Relaxed structures: Fm-3m SrO(100) on P63/mmc MoTe2(0001)

5 cells of SrO(100) on 6 of MoTe2(0001), with [011] along [11-20]; the film is strained by +1.2% and −2.6% in the plane and +0.5% along its normal. The learned potential PET-MAD placed the film on the substrate, for up to three pairs of terminations. DFT then relaxed up to 6 Å on each side of the interface, with the rest of the substrate held and the rest of the film rigid, and the same atoms of each slab alone.

The strained slab of Fm-3m SrO(100) alone (35 O and 35 Sr atoms), relaxed in r2SCAN+rVV10:
70
Lattice="3.5458 0 0 0 18.4246 0 0 0 28.8" pbc="T T F"
O 1.777 1.476 6.74
Sr 0.004 3.32 6.68
O 1.777 5.161 6.74
Sr 0.004 7.005 6.68
O 1.777 8.846 6.74
Sr 0.004 10.69 6.68
O 1.777 12.531 6.74
Sr 0.004 14.375 6.68
O 1.777 16.216 6.74
Sr 0.004 18.06 6.68
Sr 1.778 1.478 9.234
O 0.004 3.32 9.209
Sr 1.778 5.163 9.234
O 0.004 7.005 9.209
Sr 1.778 8.848 9.234
O 0.004 10.69 9.209
Sr 1.778 12.532 9.234
O 0.004 14.375 9.209
Sr 1.778 16.217 9.234
O 0.004 18.06 9.209
O 1.778 1.478 11.812
Sr 0.005 3.32 11.812
O 1.778 5.163 11.812
Sr 0.005 7.005 11.812
O 1.778 8.848 11.812
Sr 0.005 10.69 11.812
O 1.778 12.533 11.812
Sr 0.005 14.375 11.812
O 1.778 16.218 11.812
Sr 0.005 18.06 11.812
Sr 1.778 1.478 14.4
O 0.005 3.32 14.4
Sr 1.778 5.163 14.4
O 0.005 7.005 14.4
Sr 1.778 8.848 14.4
O 0.005 10.69 14.4
Sr 1.778 12.533 14.4
O 0.005 14.375 14.4
Sr 1.778 16.218 14.4
O 0.005 18.06 14.4
O 1.778 1.478 16.989
Sr 0.005 3.32 16.989
O 1.778 5.163 16.989
Sr 0.005 7.005 16.989
O 1.778 8.848 16.989
Sr 0.005 10.69 16.989
O 1.778 12.533 16.989
Sr 0.005 14.375 16.989
O 1.778 16.218 16.989
Sr 0.005 18.06 16.989
Sr 1.779 1.479 19.577
O 0.004 3.321 19.574
Sr 1.779 5.164 19.577
O 0.004 7.006 19.574
Sr 1.779 8.849 19.577
O 0.004 10.691 19.574
Sr 1.779 12.534 19.577
O 0.004 14.376 19.574
Sr 1.779 16.219 19.577
O 0.004 18.061 19.574
O 1.777 1.474 22.063
Sr 0.005 3.32 22.137
O 1.777 5.159 22.063
Sr 0.005 7.005 22.137
O 1.777 8.844 22.063
Sr 0.005 10.69 22.137
O 1.777 12.528 22.063
Sr 0.005 14.375 22.137
O 1.777 16.213 22.063
Sr 0.005 18.06 22.137
